Relaxed structures from a DFT study of an adlayer of NO on Si-terminated Mo5Si3(110)

They can include metastable forms and reference structures, such as a clean host or a free molecule. Learned potentials proposed many of the starting structures, and made any amorphous part.

A slab (Mo30N8O8Si24), relaxed in rev-vdW-DF2 with the first 21 atoms held:
70
Lattice="10.0396 0 0 -0.743 10.012 0 0 0 22.5" pbc="T T F"
Si 9.141 0.834 6
Si 7.344 2.503 6
Si 5.547 4.172 6
Si 3.75 5.84 6
Si 1.953 7.509 6
Si 0.156 9.178 6
Mo 6.842 0.161 7.01
Mo 1.4 1.508 7.01
Mo 3.248 3.498 7.01
Mo 7.846 4.845 7.01
Mo -0.346 6.835 7.01
Mo 4.251 8.183 7.01
Si 4.121 0.834 7.129
Si 0.527 4.172 7.129
Si 6.973 7.509 7.129
Mo 8.93 2.409 8.058
Mo 5.758 2.597 8.058
Mo 5.335 5.746 8.058
Mo 2.164 5.935 8.058
Mo 1.741 9.083 8.058
Mo 8.61 9.272 8.058
Mo 5.024 0.004 9.411
Si 0.721 0.837 9.43
Si 7.484 0.829 9.389
Mo 3.192 1.635 9.381
Si 3.832 4.16 9.392
Si 7.231 4.17 9.396
Mo 9.651 5.002 9.439
Mo 7.865 6.699 9.422
Si 0.252 7.523 9.419
Si 3.647 7.49 9.409
Mo 6.085 8.338 9.411
Mo 1.369 3.334 9.478
Mo 5.687 2.642 10.726
Mo 8.754 2.412 10.845
Mo 5.346 5.708 10.758
Mo 2.182 5.925 10.818
Mo 1.801 9.044 10.762
Mo 8.585 9.318 10.874
Si 4.132 0.808 11.667
Si 6.985 7.497 11.716
Mo 6.872 0.165 11.846
Mo 1.479 1.382 11.823
Si 0.455 4.316 11.795
Mo 3.162 3.321 11.909
Mo 4.353 8.201 11.916
Mo 7.731 4.902 11.954
Mo -0.391 6.805 12.023
N 9.818 2.182 12.643
Si 3.786 5.707 12.728
Si 0.208 9.083 12.678
Si 7.079 2.505 12.803
Si 5.417 4.084 12.833
Si 2.009 7.492 12.754
O 0.161 3.434 13.283
Si 9.001 0.791 13.405
N 5.088 9.411 13.404
N 2.818 2.95 13.701
N 1.38 0.302 13.802
N 7.689 4.896 13.815
N 3.956 7.068 13.819
N -0.308 6.668 13.876
O 2.522 7.355 14.329
N 7.765 1.791 14.359
O 0.108 0.413 14.581
O 4.979 9.521 14.594
O 2.676 2.727 14.838
O 7.683 4.924 14.988
O -0.233 6.592 15.041
O 7.256 1.636 15.468

A slab (Mo30N8O8Si24), relaxed in rev-vdW-DF2 with the first 21 atoms held:
70
Lattice="10.0396 0 0 -0.743 10.012 0 0 0 22.5" pbc="T T F"
Si 9.141 0.834 6
Si 7.344 2.503 6
Si 5.547 4.172 6
Si 3.75 5.84 6
Si 1.953 7.509 6
Si 0.156 9.178 6
Mo 6.842 0.161 7.01
Mo 1.4 1.508 7.01
Mo 3.248 3.498 7.01
Mo 7.846 4.845 7.01
Mo -0.346 6.835 7.01
Mo 4.251 8.183 7.01
Si 4.121 0.834 7.129
Si 0.527 4.172 7.129
Si 6.973 7.509 7.129
Mo 8.93 2.409 8.058
Mo 5.758 2.597 8.058
Mo 5.335 5.746 8.058
Mo 2.164 5.935 8.058
Mo 1.741 9.083 8.058
Mo 8.61 9.272 8.058
Si 0.741 0.845 9.434
Si 7.448 0.835 9.426
Mo 3.202 1.635 9.426
Si 7.196 4.149 9.358
Si 3.822 4.171 9.373
Mo 9.628 5.002 9.41
Mo 7.825 6.697 9.43
Si 0.238 7.528 9.418
Si 3.58 7.489 9.39
Mo 6.07 8.354 9.356
Mo 4.273 10.006 9.377
Mo 1.386 3.35 9.527
Mo 5.253 5.751 10.697
Mo 8.84 2.356 10.791
Mo 5.757 2.605 10.783
Mo 2.036 5.879 10.836
Mo 1.81 9.055 10.812
Mo 8.552 9.341 10.834
Si 4.254 0.763 11.688
Mo 7.686 4.807 11.735
Mo 4.34 8.069 11.725
Mo 3.304 3.451 11.801
Si 0.264 4.248 11.821
Si 6.915 7.563 11.771
Mo 1.633 1.399 11.915
Mo -0.368 6.732 11.869
Mo 6.78 0.108 12.118
N -0.105 2.14 12.637
Si 0.089 9.046 12.638
Si 7.208 2.522 12.85
Si 5.438 4.27 12.803
N 1.461 6.584 12.917
N 7.827 6.479 12.954
Si 9.003 0.709 13.114
Si 3.218 5.504 13.164
Si 2.264 8.147 13.186
O 0.068 3.407 13.326
N 2.598 2.469 13.396
N 4.028 7.076 13.514
O 8.838 6.799 13.782
N 5.621 9.753 13.889
N 1.157 0.047 13.997
O 1.739 5.598 14.015
N 6.185 3.292 14.196
O 9.805 0.268 14.536
O 3.212 7.963 14.533
O 2.647 2.482 14.595
O 5.431 9.542 15.019
O 6.143 3.275 15.416

A slab (Mo30N8O8Si24), relaxed in rev-vdW-DF2 with the first 21 atoms held:
70
Lattice="10.0396 0 0 -0.743 10.012 0 0 0 22.5" pbc="T T F"
Si 9.141 0.834 6
Si 7.344 2.503 6
Si 5.547 4.172 6
Si 3.75 5.84 6
Si 1.953 7.509 6
Si 0.156 9.178 6
Mo 6.842 0.161 7.01
Mo 1.4 1.508 7.01
Mo 3.248 3.498 7.01
Mo 7.846 4.845 7.01
Mo -0.346 6.835 7.01
Mo 4.251 8.183 7.01
Si 4.121 0.834 7.129
Si 0.527 4.172 7.129
Si 6.973 7.509 7.129
Mo 8.93 2.409 8.058
Mo 5.758 2.597 8.058
Mo 5.335 5.746 8.058
Mo 2.164 5.935 8.058
Mo 1.741 9.083 8.058
Mo 8.61 9.272 8.058
Si 0.735 0.812 9.412
Si 7.48 0.814 9.415
Mo 3.193 1.642 9.389
Si 3.82 4.193 9.36
Si 7.222 4.164 9.362
Mo 9.658 5.032 9.424
Mo 7.847 6.723 9.449
Si 0.262 7.539 9.442
Si 3.569 7.475 9.391
Mo 6.074 8.351 9.37
Mo 4.26 9.998 9.355
Mo 1.382 3.351 9.496
Mo 5.758 2.571 10.702
Mo 5.295 5.741 10.72
Mo 8.834 2.393 10.789
Mo 2.068 5.866 10.857
Mo 1.739 9.046 10.881
Mo 8.648 9.328 10.924
Si 4.189 0.765 11.645
Mo 7.718 4.845 11.737
Mo 4.379 8.103 11.677
Mo 1.578 1.449 11.799
Mo 3.319 3.487 11.754
Si 0.294 4.331 11.809
Si 6.955 7.598 11.801
Mo 6.738 0.138 12.007
Mo -0.368 6.882 11.963
N -0.078 2.215 12.675
Si 7.202 2.592 12.81
Si 5.517 4.185 12.773
N 1.461 6.551 12.889
Si 8.935 0.804 12.968
N 7.817 6.504 12.997
Si 2.41 7.984 13.183
N 2.561 2.392 13.318
O 0.087 3.492 13.318
Si 0.404 9.422 13.338
Si 3.308 5.498 13.388
N 3.913 7.154 13.412
O 8.891 6.78 13.803
N 5.527 9.785 13.769
O 1.742 5.589 14.047
N 4.585 4.56 14.346
O 1.73 8.929 14.299
O 2.591 2.358 14.52
O 9.076 0.472 14.63
N -0.491 9.905 14.765
O 5.222 9.568 14.875
O 4.538 3.954 15.417

A slab (Mo30N10O10Si24), relaxed in rev-vdW-DF2 with the first 21 atoms held:
74
Lattice="10.0396 0 0 -0.743 10.012 0 0 0 22.5" pbc="T T F"
Si 9.141 0.834 6
Si 7.344 2.503 6
Si 5.547 4.172 6
Si 3.75 5.84 6
Si 1.953 7.509 6
Si 0.156 9.178 6
Mo 6.842 0.161 7.01
Mo 1.4 1.508 7.01
Mo 3.248 3.498 7.01
Mo 7.846 4.845 7.01
Mo -0.346 6.835 7.01
Mo 4.251 8.183 7.01
Si 4.121 0.834 7.129
Si 0.527 4.172 7.129
Si 6.973 7.509 7.129
Mo 8.93 2.409 8.058
Mo 5.758 2.597 8.058
Mo 5.335 5.746 8.058
Mo 2.164 5.935 8.058
Mo 1.741 9.083 8.058
Mo 8.61 9.272 8.058
Si 0.812 0.808 9.369
Si 7.403 0.821 9.372
Mo 3.244 1.697 9.425
Mo 1.429 3.373 9.39
Si 3.847 4.228 9.375
Si 7.227 4.159 9.441
Mo 9.665 5.019 9.425
Mo 7.83 6.668 9.414
Si 0.291 7.476 9.401
Mo 6.032 8.316 9.398
Mo 4.253 10.003 9.441
Si 3.597 7.481 9.467
Mo 8.97 2.308 10.617
Mo 8.548 9.196 10.646
Mo 5.362 5.701 10.766
Mo 1.683 9.03 10.778
Mo 5.928 2.576 10.938
Mo 2.109 5.971 10.903
Si 4.197 1.061 11.674
Mo 1.31 1.6 11.741
Si 0.445 4.169 11.685
Si 6.969 7.457 11.742
Mo 3.198 3.598 11.771
Mo 6.239 10.005 11.804
Mo -0.327 6.805 11.9
Mo 4.402 8.059 11.916
Mo 7.944 4.589 12.035
Si -0.027 9.319 12.562
N 2.747 9.067 12.651
Si 5.473 4.283 12.813
N 7.868 6.467 12.931
N 1.409 6.808 12.987
O 3.887 0.383 13.188
Si 7.098 2.268 13.18
N 2.251 2.616 13.28
N 8.181 0.781 13.44
N 5.591 8.901 13.365
Si 3.108 5.418 13.525
N 8.308 3.466 13.651
O 8.899 6.834 13.741
N 3.919 6.957 13.67
Si 9.857 1.341 13.806
Si 1.917 8.239 13.966
O 1.532 5.672 14.088
O 9.478 2.976 14.276
N 0.395 9.132 14.263
N 4.452 4.409 14.402
O 7.118 1.236 14.504
O 2.166 2.711 14.488
O 5.854 8.688 14.509
O 3.244 7.694 14.817
O 0.689 0.354 14.963
O 4.51 3.707 15.402

A slab (Mo30N10O10Si24), relaxed in rev-vdW-DF2 with the first 21 atoms held:
74
Lattice="10.0396 0 0 -0.743 10.012 0 0 0 22.5" pbc="T T F"
Si 9.141 0.834 6
Si 7.344 2.503 6
Si 5.547 4.172 6
Si 3.75 5.84 6
Si 1.953 7.509 6
Si 0.156 9.178 6
Mo 6.842 0.161 7.01
Mo 1.4 1.508 7.01
Mo 3.248 3.498 7.01
Mo 7.846 4.845 7.01
Mo -0.346 6.835 7.01
Mo 4.251 8.183 7.01
Si 4.121 0.834 7.129
Si 0.527 4.172 7.129
Si 6.973 7.509 7.129
Mo 8.93 2.409 8.058
Mo 5.758 2.597 8.058
Mo 5.335 5.746 8.058
Mo 2.164 5.935 8.058
Mo 1.741 9.083 8.058
Mo 8.61 9.272 8.058
Si 0.812 0.808 9.369
Si 7.403 0.821 9.373
Mo 3.244 1.697 9.425
Mo 1.429 3.373 9.39
Si 3.848 4.228 9.375
Si 7.227 4.158 9.441
Mo 9.664 5.019 9.424
Mo 7.83 6.668 9.414
Si 0.291 7.476 9.401
Mo 6.032 8.316 9.399
Mo 4.253 10.003 9.441
Si 3.596 7.482 9.467
Mo 8.971 2.308 10.618
Mo 8.548 9.196 10.646
Mo 5.363 5.701 10.765
Mo 1.683 9.03 10.779
Mo 5.929 2.576 10.938
Mo 2.109 5.971 10.903
Si 4.198 1.061 11.674
Mo 1.311 1.6 11.742
Si 0.445 4.169 11.685
Si 6.969 7.457 11.741
Mo 3.198 3.598 11.77
Mo 6.24 10.004 11.805
Mo -0.327 6.805 11.9
Mo 4.403 8.057 11.917
Mo 7.944 4.588 12.035
Si -0.028 9.319 12.563
N 2.748 9.066 12.651
Si 5.473 4.284 12.812
N 7.869 6.466 12.93
N 1.409 6.809 12.987
O 3.887 0.382 13.187
Si 7.098 2.267 13.181
N 2.249 2.619 13.28
N 8.182 0.78 13.44
N 5.594 8.897 13.365
Si 3.106 5.417 13.526
N 8.306 3.467 13.652
O 8.898 6.832 13.742
N 3.918 6.955 13.67
Si 9.857 1.343 13.806
Si 1.917 8.24 13.966
O 1.531 5.672 14.087
O 9.478 2.976 14.277
N 0.396 9.133 14.264
N 4.454 4.412 14.404
O 7.116 1.233 14.503
O 2.165 2.717 14.488
O 5.86 8.682 14.508
O 3.244 7.693 14.817
O 0.69 0.357 14.963
O 4.517 3.712 15.405

A slab (Mo30N11O11Si24), relaxed in rev-vdW-DF2 with the first 21 atoms held:
76
Lattice="10.0396 0 0 -0.743 10.012 0 0 0 22.5" pbc="T T F"
Si 9.141 0.834 6
Si 7.344 2.503 6
Si 5.547 4.172 6
Si 3.75 5.84 6
Si 1.953 7.509 6
Si 0.156 9.178 6
Mo 6.842 0.161 7.01
Mo 1.4 1.508 7.01
Mo 3.248 3.498 7.01
Mo 7.846 4.845 7.01
Mo -0.346 6.835 7.01
Mo 4.251 8.183 7.01
Si 4.121 0.834 7.129
Si 0.527 4.172 7.129
Si 6.973 7.509 7.129
Mo 8.93 2.409 8.058
Mo 5.758 2.597 8.058
Mo 5.335 5.746 8.058
Mo 2.164 5.935 8.058
Mo 1.741 9.083 8.058
Mo 8.61 9.272 8.058
Si 0.786 0.831 9.35
Si 7.461 0.854 9.423
Mo 3.247 1.679 9.425
Mo 1.415 3.333 9.358
Si 3.849 4.216 9.396
Mo 9.662 5.003 9.388
Mo 7.851 6.646 9.357
Si 0.297 7.491 9.379
Mo 6.04 8.308 9.388
Si 7.222 4.154 9.471
Si 3.626 7.475 9.468
Mo 4.279 10.004 9.451
Mo 8.576 9.275 10.647
Mo 5.366 5.616 10.844
Mo 1.718 9.026 10.783
Mo 8.89 2.45 10.886
Mo 2.126 5.989 10.88
Mo 5.868 2.571 10.952
Si 0.544 4.158 11.592
Si 7.029 7.446 11.601
Si 4.147 0.994 11.686
Mo 1.268 1.505 11.722
Mo 3.123 3.522 11.774
Mo -0.337 6.818 11.813
Mo 6.203 9.924 11.841
Mo 4.365 7.996 11.931
Mo 7.945 4.916 12.061
Si -0.017 9.225 12.587
N 2.726 9.015 12.691
Si 5.262 3.957 13.001
N 1.349 6.767 13.018
N 8.457 3.17 13.086
O 3.873 0.331 13.22
Si 7.065 2.132 13.153
N 2.169 2.474 13.271
N 5.428 8.975 13.422
N 8.147 0.613 13.509
N 6.466 5.198 13.502
Si 3.032 5.351 13.5
N 8.904 6.011 13.479
N 3.891 6.871 13.64
Si 9.821 1.217 13.792
Si 1.898 8.169 13.997
O 9.468 2.888 14.105
O 1.467 5.633 14.063
N 0.346 9.017 14.306
O 2.042 2.524 14.475
N 4.153 4.252 14.531
O 6.355 5.952 14.465
O 7.174 1.27 14.578
O 5.559 8.853 14.592
O 8.99 6.049 14.665
O 3.225 7.581 14.822
O 0.649 0.258 14.977
O 3.981 3.593 15.543

A slab (Mo30N11O11Si24), relaxed in rev-vdW-DF2 with the first 21 atoms held:
76
Lattice="10.0396 0 0 -0.743 10.012 0 0 0 22.5" pbc="T T F"
Si 9.141 0.834 6
Si 7.344 2.503 6
Si 5.547 4.172 6
Si 3.75 5.84 6
Si 1.953 7.509 6
Si 0.156 9.178 6
Mo 6.842 0.161 7.01
Mo 1.4 1.508 7.01
Mo 3.248 3.498 7.01
Mo 7.846 4.845 7.01
Mo -0.346 6.835 7.01
Mo 4.251 8.183 7.01
Si 4.121 0.834 7.129
Si 0.527 4.172 7.129
Si 6.973 7.509 7.129
Mo 8.93 2.409 8.058
Mo 5.758 2.597 8.058
Mo 5.335 5.746 8.058
Mo 2.164 5.935 8.058
Mo 1.741 9.083 8.058
Mo 8.61 9.272 8.058
Si 0.828 0.881 9.341
Mo 3.24 1.658 9.448
Mo 1.425 3.351 9.377
Si 3.869 4.137 9.369
Si 7.219 4.11 9.429
Mo 9.643 4.987 9.404
Mo 7.854 6.65 9.36
Si 0.271 7.48 9.424
Si 3.652 7.576 9.428
Mo 6.098 8.343 9.426
Mo 5.05 0.033 9.486
Si 7.463 0.891 9.493
Mo 2.146 6.014 10.649
Mo 8.738 9.309 10.575
Mo 5.25 5.687 10.7
Mo 1.678 9.019 10.839
Mo 9.003 2.405 10.913
Mo 5.825 2.635 10.972
Si 0.575 4.259 11.631
Si 6.885 7.199 11.628
Si 4.193 1.018 11.718
Mo 1.326 1.637 11.78
Mo 3.176 3.634 11.815
Mo 7.865 4.805 11.899
Mo -0.272 6.736 11.988
Mo 4.338 8.047 11.953
Mo 6.348 9.97 11.951
N 7.833 8.522 12.267
Si 0.187 9.415 12.744
Si 5.325 4.425 12.818
N 2.682 8.97 12.784
N 8.413 3.057 12.939
O 3.936 0.288 13.221
Si 6.857 2.334 13.333
N 2.294 2.586 13.333
Si 2.758 5.617 13.286
O 8.844 8.4 13.298
N 5.52 8.782 13.407
N 8.663 5.753 13.458
N 1.209 6.779 13.481
N 8.057 0.669 13.621
Si 9.743 1.272 13.845
N 3.925 6.806 13.79
O 9.395 2.934 14.082
N 6.055 3.782 14.319
Si 1.958 8.23 14.254
O 1.434 5.554 14.351
N 0.822 9.542 14.387
O 2.336 2.613 14.54
O 5.842 8.545 14.532
O 7.117 1.262 14.609
O 8.626 5.811 14.649
O 3.327 7.597 14.95
O 0.536 0.308 15.081
O 6.192 4.088 15.497

A slab (Mo30N11O11Si24), relaxed in rev-vdW-DF2 with the first 21 atoms held:
76
Lattice="10.0396 0 0 -0.743 10.012 0 0 0 22.5" pbc="T T F"
Si 9.141 0.834 6
Si 7.344 2.503 6
Si 5.547 4.172 6
Si 3.75 5.84 6
Si 1.953 7.509 6
Si 0.156 9.178 6
Mo 6.842 0.161 7.01
Mo 1.4 1.508 7.01
Mo 3.248 3.498 7.01
Mo 7.846 4.845 7.01
Mo -0.346 6.835 7.01
Mo 4.251 8.183 7.01
Si 4.121 0.834 7.129
Si 0.527 4.172 7.129
Si 6.973 7.509 7.129
Mo 8.93 2.409 8.058
Mo 5.758 2.597 8.058
Mo 5.335 5.746 8.058
Mo 2.164 5.935 8.058
Mo 1.741 9.083 8.058
Mo 8.61 9.272 8.058
Si 0.816 0.888 9.336
Mo 3.23 1.665 9.43
Mo 1.428 3.365 9.383
Si 3.874 4.149 9.352
Si 7.21 4.144 9.421
Mo 9.651 4.992 9.41
Mo 7.862 6.656 9.374
Si 0.292 7.463 9.448
Si 3.646 7.571 9.425
Mo 6.083 8.336 9.409
Mo 5.05 0.031 9.47
Si 7.486 0.864 9.474
Mo 8.753 9.278 10.572
Mo 2.195 5.997 10.675
Mo 5.24 5.661 10.759
Mo 1.657 9.042 10.83
Mo 8.989 2.463 10.867
Mo 5.85 2.588 10.897
Si 6.861 7.24 11.62
Si 4.173 1.03 11.685
Si 0.601 4.304 11.655
Mo 1.286 1.647 11.755
Mo 3.204 3.617 11.779
Mo 7.847 4.873 11.908
Mo 4.286 8.105 11.935
Mo 6.282 9.952 11.918
Mo -0.21 6.756 12.102
N 7.783 8.574 12.272
Si 0.141 9.437 12.744
N 2.638 9.049 12.773
N 8.46 3.138 12.934
Si 5.496 4.283 12.854
Si 6.989 2.234 13.12
O 3.872 0.369 13.209
N 2.229 2.593 13.29
O 8.777 8.456 13.31
N 5.436 8.875 13.407
N 8.548 5.814 13.487
Si 3.027 5.345 13.574
N 1.07 6.807 13.636
N 3.739 6.926 13.572
N 7.988 0.749 13.662
Si 9.702 1.301 13.87
O 9.41 2.985 14.067
Si 1.912 8.255 14.223
O 1.51 5.586 14.314
N 4.43 4.428 14.44
N 0.798 9.594 14.376
O 2.172 2.651 14.5
O 5.726 8.658 14.546
O 6.986 1.472 14.61
O 8.45 5.921 14.672
O 3.313 7.619 14.865
O 0.484 0.316 15.085
O 4.503 3.736 15.446

A slab (Mo30N12O12Si24), relaxed in rev-vdW-DF2 with the first 21 atoms held:
78
Lattice="10.0396 0 0 -0.743 10.012 0 0 0 22.5" pbc="T T F"
Si 9.141 0.834 6
Si 7.344 2.503 6
Si 5.547 4.172 6
Si 3.75 5.84 6
Si 1.953 7.509 6
Si 0.156 9.178 6
Mo 6.842 0.161 7.01
Mo 1.4 1.508 7.01
Mo 3.248 3.498 7.01
Mo 7.846 4.845 7.01
Mo -0.346 6.835 7.01
Mo 4.251 8.183 7.01
Si 4.121 0.834 7.129
Si 0.527 4.172 7.129
Si 6.973 7.509 7.129
Mo 8.93 2.409 8.058
Mo 5.758 2.597 8.058
Mo 5.335 5.746 8.058
Mo 2.164 5.935 8.058
Mo 1.741 9.083 8.058
Mo 8.61 9.272 8.058
Si 0.791 0.851 9.349
Si 7.454 0.875 9.437
Mo 1.439 3.343 9.38
Si 3.883 4.153 9.409
Si 7.222 4.167 9.385
Mo 9.649 4.992 9.393
Mo 7.844 6.679 9.42
Si 0.262 7.458 9.439
Si 3.643 7.536 9.416
Mo 6.059 8.344 9.389
Mo 5.015 0.012 9.461
Mo 3.253 1.636 9.544
Mo 8.611 9.252 10.592
Mo 5.33 5.724 10.728
Mo 2.191 5.977 10.688
Mo 5.88 2.623 10.788
Mo 1.637 9.015 10.774
Mo 8.961 2.43 10.863
Si 0.589 4.238 11.609
Mo 1.298 1.593 11.749
Si 6.942 7.435 11.702
Mo 3.148 3.644 11.84
Mo 6.174 9.974 11.841
Si 4.276 1.077 11.898
Mo 7.901 4.755 11.866
Mo 4.25 8.095 11.885
Mo -0.329 6.759 12.049
Si -0.056 9.289 12.609
N 2.535 8.938 12.671
N 8.316 2.986 12.897
Si 5.558 4.744 13.037
N 5.702 2.983 13.076
O 3.585 0.242 13.204
O 4.408 2.364 13.226
N 8.052 7.668 13.203
Si 7.034 1.895 13.346
N 1.997 2.694 13.28
N 5.274 9.066 13.395
N 8.706 5.493 13.486
N 0.99 6.79 13.531
N 8.244 0.448 13.564
Si 2.941 5.371 13.639
N 3.692 6.939 13.57
Si 9.816 1.274 13.784
O 9.346 2.902 13.995
Si 1.785 8.227 14.119
O 1.387 5.609 14.281
O 7.819 7.858 14.369
N 0.316 9.204 14.362
O 1.936 2.902 14.479
N 4.376 4.718 14.613
O 5.358 8.942 14.572
O 8.763 5.444 14.67
O 7.355 1.13 14.762
O 3.173 7.648 14.833
O 0.733 0.486 14.983
O 4.543 3.908 15.508

A slab (Mo30N12O12Si24), relaxed in rev-vdW-DF2 with the first 21 atoms held:
78
Lattice="10.0396 0 0 -0.743 10.012 0 0 0 22.5" pbc="T T F"
Si 9.141 0.834 6
Si 7.344 2.503 6
Si 5.547 4.172 6
Si 3.75 5.84 6
Si 1.953 7.509 6
Si 0.156 9.178 6
Mo 6.842 0.161 7.01
Mo 1.4 1.508 7.01
Mo 3.248 3.498 7.01
Mo 7.846 4.845 7.01
Mo -0.346 6.835 7.01
Mo 4.251 8.183 7.01
Si 4.121 0.834 7.129
Si 0.527 4.172 7.129
Si 6.973 7.509 7.129
Mo 8.93 2.409 8.058
Mo 5.758 2.597 8.058
Mo 5.335 5.746 8.058
Mo 2.164 5.935 8.058
Mo 1.741 9.083 8.058
Mo 8.61 9.272 8.058
Si 0.787 0.865 9.347
Si 7.442 0.869 9.44
Mo 1.45 3.378 9.412
Si 3.877 4.174 9.423
Si 7.237 4.183 9.425
Mo -0.368 4.996 9.398
Mo 7.85 6.67 9.393
Si 0.285 7.463 9.403
Mo 6.041 8.325 9.358
Mo 3.242 1.641 9.546
Si 3.61 7.474 9.453
Mo 4.266 10.006 9.475
Mo 8.594 9.285 10.591
Mo 8.975 2.443 10.823
Mo 5.892 2.612 10.79
Mo 5.35 5.684 10.771
Mo 1.655 9.016 10.764
Mo 2.121 6.01 10.92
Si 6.986 7.433 11.611
Mo 1.307 1.589 11.743
Si 0.478 4.277 11.672
Si 4.274 1.094 11.877
Mo 3.112 3.619 11.862
Mo 4.341 8.028 11.9
Mo 6.218 9.912 11.855
Mo -0.491 6.907 11.979
Mo 7.86 4.736 12.062
N 2.649 8.931 12.627
Si 0.012 9.32 12.575
N 8.364 2.855 12.841
N 1.277 6.753 13.024
N 5.729 2.963 13.103
Si 5.445 4.713 13.051
O 3.708 0.208 13.196
O 4.412 2.368 13.216
Si 7.043 1.82 13.347
N 1.99 2.673 13.29
N 5.345 9.011 13.426
N 8.297 0.356 13.607
N 3.833 6.868 13.621
N 8.614 7.281 13.551
Si 2.93 5.361 13.65
Si 9.857 1.177 13.846
N 7.528 4.973 13.905
O 9.386 2.813 13.982
Si 1.865 8.145 13.986
O 1.351 5.644 14.163
N 0.425 9.112 14.293
O 1.921 2.841 14.499
O 8.097 7.519 14.573
O 5.444 8.86 14.598
N 4.328 4.667 14.673
O 7.399 1.072 14.769
O 3.185 7.599 14.827
O 0.818 0.35 15.005
O 7.548 4.811 15.083
O 4.502 3.845 15.549

A slab (Mo30N12O12Si24), relaxed in rev-vdW-DF2 with the first 21 atoms held:
78
Lattice="10.0396 0 0 -0.743 10.012 0 0 0 22.5" pbc="T T F"
Si 9.141 0.834 6
Si 7.344 2.503 6
Si 5.547 4.172 6
Si 3.75 5.84 6
Si 1.953 7.509 6
Si 0.156 9.178 6
Mo 6.842 0.161 7.01
Mo 1.4 1.508 7.01
Mo 3.248 3.498 7.01
Mo 7.846 4.845 7.01
Mo -0.346 6.835 7.01
Mo 4.251 8.183 7.01
Si 4.121 0.834 7.129
Si 0.527 4.172 7.129
Si 6.973 7.509 7.129
Mo 8.93 2.409 8.058
Mo 5.758 2.597 8.058
Mo 5.335 5.746 8.058
Mo 2.164 5.935 8.058
Mo 1.741 9.083 8.058
Mo 8.61 9.272 8.058
Si 0.79 0.89 9.333
Si 0.274 7.508 9.334
Mo 6.056 8.351 9.32
Si 7.44 0.897 9.43
Mo 1.475 3.376 9.394
Si 3.915 4.107 9.434
Mo 7.855 6.657 9.378
Si 3.641 7.481 9.419
Mo 5.015 0.013 9.458
Si 7.272 4.172 9.452
Mo -0.33 4.988 9.483
Mo 3.243 1.623 9.615
Mo 8.621 9.364 10.616
Mo 5.351 5.686 10.716
Mo 8.992 2.456 10.806
Mo 5.936 2.654 10.847
Mo 1.788 8.84 10.836
Mo 2.169 5.98 10.872
Si 6.903 7.547 11.555
Mo 1.342 1.575 11.743
Mo -0.512 6.917 11.735
Si 0.607 4.147 11.784
Mo 6.22 9.974 11.814
Si 4.297 1.139 11.939
Mo 3.14 3.708 11.934
Mo 4.365 8.021 11.858
Mo 7.871 4.765 12.171
N 1.353 7.273 12.262
Si 0.111 9.312 12.574
N 2.749 8.982 12.715
N 8.378 2.796 12.826
N 7.767 6.811 12.867
N -0.311 5.151 12.967
N 5.726 2.997 13.137
Si 5.511 4.768 13.136
O 3.821 0.215 13.255
O 4.4 2.409 13.263
N 2.006 2.608 13.31
Si 7.024 1.837 13.37
N 5.48 8.875 13.351
N 8.223 0.299 13.567
N 3.866 6.894 13.552
O 8.717 7.375 13.622
Si 2.896 5.437 13.838
Si 9.805 0.982 13.889
O 9.437 2.629 13.975
O 8.905 4.968 13.979
Si 1.92 7.81 13.994
N 0.578 9.001 14.206
O 1.908 2.72 14.52
O 1.604 6.178 14.549
O 5.779 8.595 14.462
N 4.347 4.686 14.721
O 3.473 7.759 14.72
O 7.337 1.011 14.754
O 0.717 0.06 15.027
O 4.517 3.85 15.585

A slab (Mo30N12O12Si24), relaxed in rev-vdW-DF2 with the first 21 atoms held:
78
Lattice="10.0396 0 0 -0.743 10.012 0 0 0 22.5" pbc="T T F"
Si 9.141 0.834 6
Si 7.344 2.503 6
Si 5.547 4.172 6
Si 3.75 5.84 6
Si 1.953 7.509 6
Si 0.156 9.178 6
Mo 6.842 0.161 7.01
Mo 1.4 1.508 7.01
Mo 3.248 3.498 7.01
Mo 7.846 4.845 7.01
Mo -0.346 6.835 7.01
Mo 4.251 8.183 7.01
Si 4.121 0.834 7.129
Si 0.527 4.172 7.129
Si 6.973 7.509 7.129
Mo 8.93 2.409 8.058
Mo 5.758 2.597 8.058
Mo 5.335 5.746 8.058
Mo 2.164 5.935 8.058
Mo 1.741 9.083 8.058
Mo 8.61 9.272 8.058
Si 7.413 0.884 9.327
Si 3.869 4.175 9.296
Si 0.281 7.424 9.336
Si 7.253 4.216 9.37
Mo 7.856 6.647 9.395
Mo 6.044 8.315 9.395
Mo 4.252 9.978 9.405
Si 0.831 0.837 9.464
Mo 3.253 1.663 9.458
Si 3.613 7.479 9.456
Mo 1.431 3.348 9.574
Mo -0.355 4.911 9.6
Mo 8.427 9.206 10.493
Mo 6.013 2.66 10.724
Mo 5.242 5.71 10.717
Mo 1.626 8.961 10.84
Mo 2.054 6.053 10.88
Mo 9.045 2.134 10.967
Si 4.51 1.072 11.587
Mo 3.543 3.699 11.722
Si 6.849 7.334 11.662
Mo 6.969 0.065 11.763
Mo 9.384 7.031 11.849
Mo 4.344 8.219 11.919
Mo 1.866 1.774 12.025
Mo 7.76 4.604 12.033
Si 0.472 4.703 12.345
N 1.269 7.421 12.304
N 9.081 0.422 12.445
N 0.297 2.933 12.438
Si -0.139 9.54 12.39
N 2.726 9.291 12.666
O 3.631 0.683 13.009
Si 7.074 2.291 13.095
Si 5.449 4.574 13.13
N 2.883 2.904 13.405
Si 2.85 5.39 13.422
N 5.446 9.216 13.398
N 3.55 7.006 13.503
N 8.695 7.255 13.565
O 0.413 2.288 13.818
N 8.268 4.583 13.82
O 1.256 5.117 13.84
Si 1.748 8.336 13.76
N 0.453 9.5 14.046
Si 9.336 1.066 14.069
N 5.768 3.058 14.152
O 7.932 1.717 14.483
O 2.897 2.815 14.616
N 4.342 5.183 14.578
O 8.223 7.375 14.638
O 5.484 9.158 14.6
O 2.817 7.577 14.751
O 8.54 4.585 14.965
O -0.613 9.919 14.98
O 5.44 2.721 15.284
O 4.542 5.231 15.77
